Relaxed structures from a DFT study of Ta on Nb's site at the coherent twin boundary on (112) in Nb (Im-3m)

They can include metastable forms and reference structures, such as a clean host or a free molecule. Learned potentials proposed many of the starting structures, and made any amorphous part.

A guest at one site (Nb155Ta), relaxed in r2SCAN with the slip held:
156
Lattice="0 -9.3442 0 8.5832 4.6721 0 0 0 35.1298" pbc="T T T"
Nb 0.496 -7.008 0.657
Nb 3.356 -7.008 0.658
Nb 0.497 -2.336 0.657
Nb 3.358 -2.336 0.657
Nb 6.219 -2.336 0.656
Nb 6.218 2.336 0.657
Nb 2.411 -4.672 2.002
Nb 5.272 -4.672 2.003
Nb 8.133 -4.672 2.003
Nb 2.411 0 2.002
Nb 5.272 0 2.003
Nb 8.133 0 2.003
Nb 1.455 -7.008 3.358
Nb 1.456 -2.336 3.356
Nb 4.318 -2.336 3.356
Nb 7.177 -2.336 3.353
Nb 4.316 2.336 3.359
Nb 7.177 2.336 3.356
Nb 0.498 -4.672 4.708
Nb 3.359 -4.674 4.709
Nb 6.222 -4.672 4.711
Nb 0.498 0 4.708
Nb 3.359 0.002 4.709
Nb 6.222 0 4.711
Nb 2.381 -7.008 6.066
Nb 2.388 -2.336 6.05
Nb 5.246 -2.336 6.053
Nb 8.109 -2.336 6.055
Nb 5.25 2.336 6.055
Nb 8.108 2.336 6.053
Nb 1.446 -4.67 7.375
Nb 4.308 -4.67 7.375
Nb 7.172 -4.661 7.382
Nb 1.446 -0.002 7.375
Nb 4.308 -0.003 7.375
Nb 7.172 -0.011 7.382
Ta 0.598 -7.008 8.757
Nb 3.475 -7.008 8.756
Nb 0.598 -2.336 8.756
Nb 3.451 -2.336 8.762
Nb 6.305 -2.336 8.764
Nb 6.331 2.336 8.755
Nb 2.022 -4.685 10.113
Nb 4.888 -4.672 10.123
Nb 7.753 -4.662 10.12
Nb 2.022 0.013 10.113
Nb 4.888 0 10.123
Nb 7.753 -0.01 10.12
Nb 0.002 -7.008 11.505
Nb 2.869 -7.008 11.494
Nb 0.012 -2.336 11.502
Nb 2.868 -2.336 11.502
Nb 5.722 -2.336 11.507
Nb 5.735 2.336 11.498
Nb 0.953 -4.673 12.825
Nb 3.812 -4.675 12.825
Nb 6.674 -4.674 12.827
Nb 0.953 0.001 12.825
Nb 3.812 0.003 12.825
Nb 6.674 0.002 12.827
Nb 1.928 -7.008 14.167
Nb 1.928 -2.336 14.168
Nb 4.787 -2.336 14.168
Nb 7.647 -2.336 14.173
Nb 4.79 2.336 14.168
Nb 7.65 2.336 14.17
Nb 0.025 -4.672 15.522
Nb 2.885 -4.673 15.522
Nb 5.746 -4.672 15.524
Nb 0.025 0 15.522
Nb 2.885 0.001 15.522
Nb 5.746 0 15.524
Nb 0.981 -7.008 16.877
Nb 3.842 -7.008 16.876
Nb 0.982 -2.336 16.876
Nb 3.843 -2.336 16.875
Nb 6.704 -2.336 16.877
Nb 6.704 2.336 16.876
Nb 1.93 -4.672 18.221
Nb 4.79 -4.672 18.222
Nb 7.652 -4.672 18.222
Nb 1.93 0 18.221
Nb 4.79 0 18.222
Nb 7.652 0 18.222
Nb 0.016 -7.008 19.568
Nb 2.877 -7.008 19.567
Nb 0.016 -2.336 19.567
Nb 2.877 -2.336 19.567
Nb 5.738 -2.336 19.567
Nb 5.738 2.336 19.567
Nb 0.973 -4.672 20.921
Nb 3.834 -4.672 20.921
Nb 6.695 -4.672 20.921
Nb 0.973 0 20.921
Nb 3.834 0 20.921
Nb 6.695 0 20.921
Nb 1.93 -7.008 22.274
Nb 1.93 -2.336 22.274
Nb 4.791 -2.336 22.274
Nb 7.652 -2.336 22.275
Nb 4.791 2.336 22.274
Nb 7.652 2.336 22.274
Nb 0.043 -4.672 23.618
Nb 2.904 -4.672 23.618
Nb 5.765 -4.672 23.618
Nb 0.043 0 23.618
Nb 2.904 0 23.618
Nb 5.765 0 23.618
Nb 0.987 -7.008 24.942
Nb 3.848 -7.008 24.942
Nb 0.987 -2.336 24.942
Nb 3.848 -2.336 24.942
Nb 6.709 -2.336 24.942
Nb 6.709 2.336 24.942
Nb 1.83 -4.672 26.322
Nb 4.691 -4.672 26.322
Nb 7.552 -4.672 26.322
Nb 1.83 0 26.322
Nb 4.691 0 26.322
Nb 7.552 0 26.322
Nb 0.398 -7.008 27.686
Nb 3.259 -7.008 27.686
Nb 0.398 -2.336 27.686
Nb 3.259 -2.336 27.686
Nb 6.12 -2.336 27.686
Nb 6.12 2.336 27.686
Nb 2.415 -4.672 29.067
Nb 5.276 -4.672 29.067
Nb 8.137 -4.672 29.067
Nb 2.415 0 29.067
Nb 5.276 0 29.067
Nb 8.137 0 29.067
Nb 1.471 -7.008 30.391
Nb 1.471 -2.336 30.391
Nb 4.332 -2.336 30.391
Nb 7.193 -2.336 30.391
Nb 4.332 2.336 30.391
Nb 7.193 2.336 30.391
Nb 0.496 -4.672 31.734
Nb 3.357 -4.672 31.734
Nb 6.218 -4.672 31.734
Nb 0.496 0 31.734
Nb 3.357 0 31.734
Nb 6.218 0 31.734
Nb 2.4 -7.008 33.087
Nb 2.4 -2.336 33.088
Nb 5.261 -2.336 33.087
Nb 8.122 -2.336 33.088
Nb 5.261 2.336 33.088
Nb 8.123 2.336 33.088
Nb 1.444 -4.672 34.441
Nb 4.305 -4.673 34.442
Nb 7.166 -4.672 34.441
Nb 1.444 0 34.441
Nb 4.305 0.001 34.442
Nb 7.166 0 34.441

A guest at one site (Nb155Ta), relaxed in r2SCAN with the slip held:
156
Lattice="0 -9.3442 0 8.5832 4.6721 0 0 0 35.1298" pbc="T T T"
Nb 0.498 -7.008 0.656
Nb 3.359 -7.008 0.656
Nb 0.498 -2.336 0.656
Nb 3.359 -2.336 0.656
Nb 6.219 -2.335 0.657
Nb 6.219 2.335 0.657
Nb 2.412 -4.672 2.001
Nb 5.273 -4.672 2.001
Nb 8.133 -4.672 1.998
Nb 2.414 0 2.004
Nb 5.273 0 2.007
Nb 8.133 0 2.002
Nb 1.456 -7.007 3.353
Nb 1.456 -2.337 3.353
Nb 4.316 -2.335 3.355
Nb 7.179 -2.335 3.359
Nb 4.316 2.335 3.355
Nb 7.179 2.335 3.359
Nb 0.497 -4.672 4.711
Nb 3.363 -4.672 4.707
Nb 6.222 -4.672 4.708
Nb 0.494 0 4.696
Nb 3.35 0 4.724
Nb 6.222 0 4.711
Nb 2.387 -7.001 6.048
Nb 2.387 -2.343 6.048
Nb 5.25 -2.336 6.051
Nb 8.118 -2.347 6.061
Nb 5.25 2.336 6.051
Nb 8.118 2.347 6.061
Nb 1.44 -4.672 7.376
Nb 4.301 -4.672 7.38
Nb 7.156 -4.672 7.379
Ta 1.443 0 7.368
Nb 4.308 0 7.377
Nb 7.165 0 7.377
Nb 0.593 -7.005 8.763
Nb 3.447 -7.019 8.75
Nb 0.593 -2.339 8.763
Nb 3.447 -2.326 8.75
Nb 6.311 -2.336 8.758
Nb 6.311 2.336 8.758
Nb 2.028 -4.672 10.12
Nb 4.887 -4.672 10.118
Nb 7.751 -4.672 10.115
Nb 2.023 0 10.127
Nb 4.884 0 10.125
Nb 7.744 0 10.124
Nb 0.007 -7.008 11.504
Nb 2.869 -7.007 11.501
Nb 0.007 -2.336 11.504
Nb 2.869 -2.337 11.501
Nb 5.73 -2.337 11.502
Nb 5.73 2.337 11.502
Nb 0.953 -4.672 12.826
Nb 3.813 -4.672 12.826
Nb 6.673 -4.672 12.827
Nb 0.951 0 12.829
Nb 3.814 0 12.829
Nb 6.675 0 12.826
Nb 1.927 -7.008 14.17
Nb 1.927 -2.336 14.17
Nb 4.788 -2.336 14.169
Nb 7.649 -2.336 14.17
Nb 4.788 2.336 14.169
Nb 7.649 2.336 14.17
Nb 0.024 -4.672 15.523
Nb 2.885 -4.672 15.523
Nb 5.745 -4.672 15.522
Nb 0.024 0 15.523
Nb 2.886 0 15.523
Nb 5.746 0 15.523
Nb 0.982 -7.008 16.877
Nb 3.843 -7.008 16.877
Nb 0.982 -2.336 16.877
Nb 3.843 -2.336 16.877
Nb 6.704 -2.336 16.877
Nb 6.704 2.336 16.877
Nb 1.929 -4.672 18.222
Nb 4.79 -4.672 18.222
Nb 7.651 -4.672 18.222
Nb 1.929 0 18.222
Nb 4.79 0 18.222
Nb 7.651 0 18.222
Nb 0.016 -7.008 19.567
Nb 2.877 -7.008 19.568
Nb 0.016 -2.336 19.567
Nb 2.877 -2.336 19.568
Nb 5.738 -2.336 19.568
Nb 5.738 2.336 19.568
Nb 0.972 -4.672 20.921
Nb 3.834 -4.672 20.922
Nb 6.695 -4.672 20.921
Nb 0.973 0 20.921
Nb 3.834 0 20.921
Nb 6.695 0 20.921
Nb 1.93 -7.008 22.274
Nb 1.93 -2.336 22.274
Nb 4.791 -2.336 22.275
Nb 7.652 -2.336 22.274
Nb 4.791 2.336 22.275
Nb 7.652 2.336 22.274
Nb 0.043 -4.672 23.618
Nb 2.904 -4.672 23.618
Nb 5.766 -4.672 23.618
Nb 0.043 0 23.618
Nb 2.904 0 23.618
Nb 5.766 0 23.618
Nb 0.987 -7.008 24.942
Nb 3.848 -7.008 24.942
Nb 0.987 -2.336 24.942
Nb 3.848 -2.336 24.942
Nb 6.71 -2.336 24.942
Nb 6.71 2.336 24.942
Nb 1.831 -4.672 26.322
Nb 4.692 -4.672 26.322
Nb 7.553 -4.672 26.322
Nb 1.831 0 26.322
Nb 4.692 0 26.322
Nb 7.553 0 26.322
Nb 0.4 -7.008 27.686
Nb 3.261 -7.008 27.686
Nb 0.4 -2.336 27.686
Nb 3.261 -2.336 27.686
Nb 6.122 -2.336 27.686
Nb 6.122 2.336 27.686
Nb 2.417 -4.672 29.067
Nb 5.278 -4.672 29.067
Nb 8.139 -4.672 29.067
Nb 2.417 0 29.066
Nb 5.278 0 29.066
Nb 8.139 0 29.067
Nb 1.473 -7.008 30.39
Nb 1.473 -2.336 30.39
Nb 4.334 -2.336 30.391
Nb 7.195 -2.336 30.391
Nb 4.334 2.336 30.391
Nb 7.195 2.336 30.391
Nb 0.498 -4.672 31.734
Nb 3.359 -4.672 31.734
Nb 6.22 -4.672 31.734
Nb 0.498 0 31.734
Nb 3.359 0 31.733
Nb 6.22 0 31.734
Nb 2.402 -7.008 33.086
Nb 2.402 -2.336 33.086
Nb 5.263 -2.336 33.088
Nb 8.124 -2.336 33.087
Nb 5.263 2.336 33.088
Nb 8.124 2.336 33.087
Nb 1.445 -4.672 34.441
Nb 4.307 -4.672 34.44
Nb 7.167 -4.672 34.44
Nb 1.445 0 34.44
Nb 4.306 0 34.442
Nb 7.167 0 34.44

A guest at one site (Nb155Ta), relaxed in r2SCAN with the slip held:
156
Lattice="0 -9.3442 0 8.5832 4.6721 0 0 0 35.1298" pbc="T T T"
Nb 0.497 -7.008 0.652
Nb 3.361 -7.008 0.66
Nb 0.498 -2.336 0.657
Nb 3.36 -2.336 0.656
Nb 6.22 -2.336 0.656
Nb 6.221 2.336 0.661
Nb 2.412 -4.672 2
Nb 5.272 -4.674 2.003
Nb 8.136 -4.673 2.006
Nb 2.412 0 2
Nb 5.272 0.002 2.003
Nb 8.136 0.001 2.006
Nb 1.45 -7.008 3.348
Nb 1.454 -2.336 3.357
Nb 4.317 -2.336 3.353
Nb 7.176 -2.336 3.353
Nb 4.307 2.336 3.374
Nb 7.177 2.336 3.358
Nb 0.51 -4.686 4.718
Nb 3.361 -4.668 4.707
Nb 6.225 -4.672 4.708
Nb 0.51 0.014 4.718
Nb 3.361 -0.004 4.707
Nb 6.225 0 4.708
Nb 8.11 2.336 6.049
Ta 2.387 -7.008 6.058
Nb 2.384 -2.336 6.053
Nb 5.24 -2.336 6.054
Nb 8.098 -2.336 6.052
Nb 5.253 2.336 6.054
Nb 1.436 -4.667 7.382
Nb 4.289 -4.684 7.37
Nb 7.157 -4.671 7.376
Nb 1.436 -0.005 7.382
Nb 4.289 0.012 7.37
Nb 7.157 -0.001 7.376
Nb 0.604 -7.008 8.74
Nb 3.465 -7.008 8.768
Nb 0.593 -2.336 8.76
Nb 3.458 -2.336 8.757
Nb 6.316 -2.336 8.755
Nb 6.322 2.336 8.759
Nb 2.027 -4.672 10.123
Nb 4.89 -4.67 10.12
Nb 7.751 -4.668 10.12
Nb 2.027 0 10.123
Nb 4.89 -0.002 10.12
Nb 7.751 -0.004 10.12
Nb 0.01 -7.008 11.5
Nb 2.871 -7.008 11.507
Nb 0.009 -2.336 11.503
Nb 2.871 -2.336 11.501
Nb 5.733 -2.336 11.501
Nb 5.731 2.336 11.501
Nb 0.953 -4.673 12.826
Nb 3.815 -4.671 12.826
Nb 6.676 -4.671 12.826
Nb 0.953 0.001 12.826
Nb 3.815 -0.001 12.826
Nb 6.676 -0.001 12.826
Nb 1.928 -7.008 14.169
Nb 1.927 -2.336 14.17
Nb 4.789 -2.336 14.169
Nb 7.65 -2.336 14.169
Nb 4.79 2.336 14.17
Nb 7.65 2.336 14.169
Nb 0.024 -4.672 15.522
Nb 2.885 -4.672 15.523
Nb 5.746 -4.672 15.523
Nb 0.024 0 15.522
Nb 2.885 0 15.523
Nb 5.746 0 15.523
Nb 0.981 -7.008 16.877
Nb 3.842 -7.008 16.877
Nb 0.981 -2.336 16.876
Nb 3.842 -2.336 16.876
Nb 6.703 -2.336 16.876
Nb 6.703 2.336 16.876
Nb 1.928 -4.672 18.222
Nb 4.789 -4.672 18.222
Nb 7.65 -4.672 18.222
Nb 1.928 0 18.222
Nb 4.789 0 18.222
Nb 7.65 0 18.222
Nb 0.015 -7.008 19.568
Nb 2.876 -7.008 19.567
Nb 0.015 -2.336 19.567
Nb 2.875 -2.336 19.568
Nb 5.737 -2.336 19.568
Nb 5.737 2.336 19.567
Nb 0.972 -4.672 20.921
Nb 3.833 -4.672 20.921
Nb 6.694 -4.672 20.921
Nb 0.972 0 20.921
Nb 3.833 0 20.921
Nb 6.694 0 20.921
Nb 1.929 -7.008 22.274
Nb 1.929 -2.336 22.275
Nb 4.79 -2.336 22.274
Nb 7.651 -2.336 22.274
Nb 4.79 2.336 22.274
Nb 7.651 2.336 22.275
Nb 0.042 -4.672 23.618
Nb 2.903 -4.672 23.618
Nb 5.764 -4.672 23.618
Nb 0.042 0 23.618
Nb 2.903 0 23.618
Nb 5.764 0 23.618
Nb 0.986 -7.008 24.942
Nb 3.847 -7.008 24.942
Nb 0.986 -2.336 24.942
Nb 3.847 -2.336 24.942
Nb 6.708 -2.336 24.942
Nb 6.708 2.336 24.942
Nb 1.83 -4.672 26.322
Nb 4.691 -4.672 26.322
Nb 7.552 -4.672 26.322
Nb 1.83 0 26.322
Nb 4.691 0 26.322
Nb 7.552 0 26.322
Nb 0.4 -7.008 27.686
Nb 3.261 -7.008 27.686
Nb 0.4 -2.336 27.686
Nb 3.261 -2.336 27.686
Nb 6.122 -2.336 27.686
Nb 6.122 2.336 27.686
Nb 2.417 -4.672 29.066
Nb 5.278 -4.672 29.067
Nb 8.139 -4.672 29.067
Nb 2.417 0 29.066
Nb 5.278 0 29.067
Nb 8.139 0 29.067
Nb 1.473 -7.008 30.391
Nb 1.473 -2.336 30.391
Nb 4.334 -2.336 30.391
Nb 7.195 -2.336 30.39
Nb 4.334 2.336 30.39
Nb 7.195 2.336 30.391
Nb 0.499 -4.672 31.734
Nb 3.359 -4.672 31.734
Nb 6.221 -4.672 31.735
Nb 0.499 0 31.734
Nb 3.359 0 31.734
Nb 6.221 0 31.735
Nb 2.402 -7.008 33.087
Nb 2.402 -2.336 33.088
Nb 5.264 -2.336 33.087
Nb 8.124 -2.336 33.087
Nb 5.262 2.336 33.089
Nb 8.124 2.336 33.086
Nb 1.445 -4.672 34.44
Nb 4.306 -4.673 34.44
Nb 7.166 -4.672 34.442
Nb 1.445 0 34.44
Nb 4.306 0.001 34.44
Nb 7.166 0 34.442

A guest at one site (Nb155Ta), relaxed in r2SCAN with the slip held:
156
Lattice="0 -9.3442 0 8.5832 4.6721 0 0 0 35.1298" pbc="T T T"
Nb 0.51 -7.022 0.665
Nb 3.362 -7.002 0.652
Nb 0.51 -2.322 0.665
Nb 3.362 -2.342 0.652
Nb 6.226 -2.336 0.656
Nb 6.226 2.336 0.656
Nb 2.411 -4.672 2.002
Nb 5.269 -4.672 2.006
Nb 8.125 -4.672 2.003
Ta 2.412 0 2.003
Nb 5.282 0 2.003
Nb 8.138 0 2
Nb 4.303 -2.321 3.348
Nb 4.303 2.321 3.348
Nb 1.452 -7.002 3.36
Nb 1.452 -2.342 3.36
Nb 7.171 -2.337 3.357
Nb 7.171 2.337 3.357
Nb 0.495 -4.672 4.712
Nb 3.359 -4.672 4.707
Nb 6.218 -4.672 4.708
Nb 0.505 0 4.694
Nb 3.36 0 4.718
Nb 6.22 0 4.712
Nb 2.383 -7.008 6.056
Nb 2.383 -2.337 6.056
Nb 5.243 -2.337 6.051
Nb 8.106 -2.338 6.053
Nb 5.243 2.337 6.051
Nb 8.106 2.338 6.053
Nb 1.439 -4.672 7.378
Nb 4.3 -4.672 7.377
Nb 7.16 -4.672 7.374
Nb 1.437 0 7.375
Nb 4.3 0 7.38
Nb 7.16 0 7.378
Nb 0.595 -7.008 8.759
Nb 3.456 -7.008 8.758
Nb 0.595 -2.336 8.759
Nb 3.456 -2.336 8.758
Nb 6.318 -2.336 8.757
Nb 6.318 2.336 8.757
Nb 2.025 -4.672 10.121
Nb 4.887 -4.672 10.122
Nb 7.748 -4.672 10.121
Nb 2.026 0 10.122
Nb 4.886 0 10.121
Nb 7.748 0 10.122
Nb 0.009 -7.008 11.502
Nb 2.87 -7.008 11.502
Nb 0.009 -2.336 11.502
Nb 2.87 -2.336 11.502
Nb 5.731 -2.336 11.502
Nb 5.731 2.336 11.502
Nb 0.952 -4.672 12.826
Nb 3.814 -4.672 12.826
Nb 6.675 -4.672 12.826
Nb 0.952 0 12.826
Nb 3.813 0 12.826
Nb 6.674 0 12.826
Nb 1.927 -7.008 14.169
Nb 1.927 -2.336 14.169
Nb 4.788 -2.336 14.169
Nb 7.649 -2.336 14.169
Nb 4.788 2.336 14.169
Nb 7.649 2.336 14.169
Nb 0.024 -4.672 15.523
Nb 2.885 -4.672 15.523
Nb 5.746 -4.672 15.523
Nb 0.024 0 15.523
Nb 2.885 0 15.523
Nb 5.746 0 15.523
Nb 0.981 -7.008 16.876
Nb 3.842 -7.008 16.876
Nb 0.981 -2.336 16.876
Nb 3.842 -2.336 16.876
Nb 6.703 -2.336 16.876
Nb 6.703 2.336 16.876
Nb 1.928 -4.672 18.222
Nb 4.79 -4.672 18.222
Nb 7.651 -4.672 18.222
Nb 1.928 0 18.222
Nb 4.789 0 18.222
Nb 7.651 0 18.222
Nb 0.015 -7.008 19.567
Nb 2.876 -7.008 19.567
Nb 0.015 -2.336 19.567
Nb 2.876 -2.336 19.567
Nb 5.737 -2.336 19.567
Nb 5.737 2.336 19.567
Nb 0.972 -4.672 20.921
Nb 3.833 -4.672 20.921
Nb 6.694 -4.672 20.921
Nb 0.972 0 20.921
Nb 3.833 0 20.921
Nb 6.694 0 20.921
Nb 1.93 -7.008 22.274
Nb 1.93 -2.336 22.274
Nb 4.791 -2.336 22.274
Nb 7.652 -2.336 22.274
Nb 4.791 2.336 22.274
Nb 7.652 2.336 22.274
Nb 0.043 -4.672 23.618
Nb 2.905 -4.672 23.618
Nb 5.766 -4.672 23.618
Nb 0.043 0 23.618
Nb 2.904 0 23.617
Nb 5.766 0 23.618
Nb 0.987 -7.008 24.942
Nb 3.849 -7.008 24.942
Nb 0.987 -2.336 24.942
Nb 3.849 -2.336 24.942
Nb 6.71 -2.336 24.942
Nb 6.71 2.336 24.942
Nb 1.832 -4.672 26.322
Nb 4.693 -4.672 26.322
Nb 7.554 -4.672 26.322
Nb 1.831 0 26.322
Nb 4.693 0 26.322
Nb 7.553 0 26.322
Nb 0.401 -7.008 27.686
Nb 3.262 -7.008 27.686
Nb 0.401 -2.336 27.686
Nb 3.262 -2.336 27.686
Nb 6.123 -2.336 27.686
Nb 6.123 2.336 27.686
Nb 2.418 -4.672 29.067
Nb 5.28 -4.672 29.066
Nb 8.14 -4.672 29.066
Nb 2.418 0 29.066
Nb 5.279 0 29.067
Nb 8.14 0 29.066
Nb 1.474 -7.008 30.39
Nb 1.474 -2.336 30.39
Nb 4.335 -2.336 30.39
Nb 7.195 -2.336 30.392
Nb 4.335 2.336 30.39
Nb 7.195 2.336 30.392
Nb 0.499 -4.672 31.734
Nb 3.361 -4.672 31.733
Nb 6.221 -4.672 31.734
Nb 0.498 0 31.73
Nb 3.362 0 31.736
Nb 6.222 0 31.737
Nb 2.403 -7.008 33.084
Nb 2.403 -2.337 33.084
Nb 5.263 -2.334 33.088
Nb 8.127 -2.335 33.091
Nb 5.263 2.334 33.088
Nb 8.127 2.335 33.091
Nb 1.444 -4.672 34.443
Nb 4.308 -4.672 34.439
Nb 7.167 -4.672 34.44
Nb 1.443 0 34.432
Nb 7.168 0 34.443
Nb 4.297 0 34.458

A guest at one site (Nb155Ta), relaxed in r2SCAN with the slip held:
156
Lattice="0 -9.3442 0 8.5832 4.6721 0 0 0 35.1298" pbc="T T T"
Ta 0.498 -7.008 0.657
Nb 3.368 -7.008 0.658
Nb 0.498 -2.336 0.657
Nb 3.356 -2.336 0.66
Nb 6.211 -2.336 0.656
Nb 6.223 2.336 0.654
Nb 2.399 -4.687 1.995
Nb 5.266 -4.672 2.004
Nb 8.13 -4.679 2.007
Nb 2.399 0.014 1.995
Nb 5.266 0 2.004
Nb 8.13 0.007 2.007
Nb 7.186 -2.336 3.339
Nb 1.457 -7.008 3.365
Nb 1.457 -2.336 3.354
Nb 4.315 -2.336 3.355
Nb 4.316 2.336 3.358
Nb 7.175 2.336 3.358
Nb 0.496 -4.672 4.712
Nb 3.356 -4.671 4.707
Nb 6.22 -4.67 4.709
Nb 0.496 0 4.712
Nb 3.356 -0.001 4.707
Nb 6.22 -0.002 4.709
Nb 2.383 -7.008 6.056
Nb 2.384 -2.336 6.053
Nb 5.243 -2.336 6.05
Nb 8.103 -2.336 6.051
Nb 5.243 2.336 6.053
Nb 8.105 2.336 6.054
Nb 1.439 -4.672 7.378
Nb 4.301 -4.672 7.376
Nb 7.161 -4.672 7.378
Nb 1.439 0 7.378
Nb 4.301 0 7.376
Nb 7.161 0 7.378
Nb 0.595 -7.008 8.758
Nb 3.456 -7.008 8.758
Nb 0.595 -2.336 8.758
Nb 3.456 -2.336 8.758
Nb 6.318 -2.336 8.757
Nb 6.317 2.336 8.758
Nb 2.026 -4.672 10.122
Nb 4.887 -4.672 10.121
Nb 7.748 -4.672 10.122
Nb 2.026 0 10.122
Nb 4.887 0 10.121
Nb 7.748 0 10.122
Nb 0.008 -7.008 11.502
Nb 2.869 -7.008 11.502
Nb 0.008 -2.336 11.502
Nb 2.87 -2.336 11.502
Nb 5.73 -2.336 11.502
Nb 5.73 2.336 11.502
Nb 0.953 -4.672 12.826
Nb 3.814 -4.672 12.826
Nb 6.675 -4.672 12.826
Nb 0.953 0 12.826
Nb 3.814 0 12.826
Nb 6.675 0 12.826
Nb 1.928 -7.008 14.17
Nb 1.928 -2.336 14.17
Nb 4.789 -2.336 14.169
Nb 7.649 -2.336 14.169
Nb 4.788 2.336 14.17
Nb 7.65 2.336 14.169
Nb 0.024 -4.672 15.523
Nb 2.885 -4.672 15.523
Nb 5.746 -4.672 15.523
Nb 0.024 0 15.523
Nb 2.885 0 15.523
Nb 5.746 0 15.523
Nb 0.981 -7.008 16.876
Nb 3.842 -7.008 16.877
Nb 0.981 -2.336 16.876
Nb 3.842 -2.336 16.876
Nb 6.703 -2.336 16.876
Nb 6.703 2.336 16.876
Nb 1.928 -4.672 18.222
Nb 4.79 -4.672 18.222
Nb 7.651 -4.672 18.222
Nb 1.928 0 18.222
Nb 4.79 0 18.222
Nb 7.651 0 18.222
Nb 0.015 -7.008 19.567
Nb 2.876 -7.008 19.567
Nb 0.015 -2.336 19.567
Nb 2.876 -2.336 19.567
Nb 5.737 -2.336 19.567
Nb 5.737 2.336 19.567
Nb 0.972 -4.672 20.921
Nb 3.833 -4.672 20.921
Nb 6.694 -4.672 20.921
Nb 0.972 0 20.921
Nb 3.833 0 20.921
Nb 6.694 0 20.921
Nb 1.93 -7.008 22.274
Nb 1.93 -2.336 22.274
Nb 4.791 -2.336 22.274
Nb 7.652 -2.336 22.274
Nb 4.791 2.336 22.274
Nb 7.651 2.336 22.274
Nb 0.043 -4.672 23.617
Nb 2.904 -4.672 23.618
Nb 5.765 -4.672 23.618
Nb 0.043 0 23.617
Nb 2.904 0 23.618
Nb 5.765 0 23.618
Nb 0.988 -7.008 24.942
Nb 3.849 -7.008 24.942
Nb 0.988 -2.336 24.942
Nb 3.849 -2.336 24.942
Nb 6.71 -2.336 24.942
Nb 6.71 2.336 24.942
Nb 1.831 -4.672 26.322
Nb 4.692 -4.672 26.323
Nb 7.554 -4.672 26.322
Nb 1.831 0 26.322
Nb 4.692 0 26.323
Nb 7.554 0 26.322
Nb 0.401 -7.008 27.685
Nb 3.261 -7.008 27.687
Nb 0.401 -2.336 27.686
Nb 3.263 -2.336 27.686
Nb 6.123 -2.336 27.686
Nb 6.123 2.336 27.685
Nb 2.418 -4.672 29.066
Nb 5.278 -4.672 29.068
Nb 8.14 -4.672 29.066
Nb 2.418 0 29.066
Nb 5.278 0 29.068
Nb 8.14 0 29.066
Nb 1.476 -7.008 30.392
Nb 1.474 -2.336 30.39
Nb 4.336 -2.336 30.39
Nb 7.196 -2.336 30.388
Nb 4.336 2.336 30.394
Nb 7.196 2.336 30.391
Nb 0.5 -4.672 31.732
Nb 3.359 -4.674 31.735
Nb 6.223 -4.673 31.737
Nb 0.5 0 31.732
Nb 3.359 0.002 31.735
Nb 6.223 0.001 31.737
Nb 2.393 -7.008 33.104
Nb 2.404 -2.336 33.085
Nb 5.263 -2.336 33.085
Nb 8.122 -2.336 33.078
Nb 5.264 2.336 33.089
Nb 8.123 2.336 33.09
Nb 1.449 -4.665 34.437
Nb 4.313 -4.672 34.44
Nb 7.18 -4.658 34.449
Nb 1.449 -0.007 34.437
Nb 4.313 0 34.44
Nb 7.18 -0.014 34.449
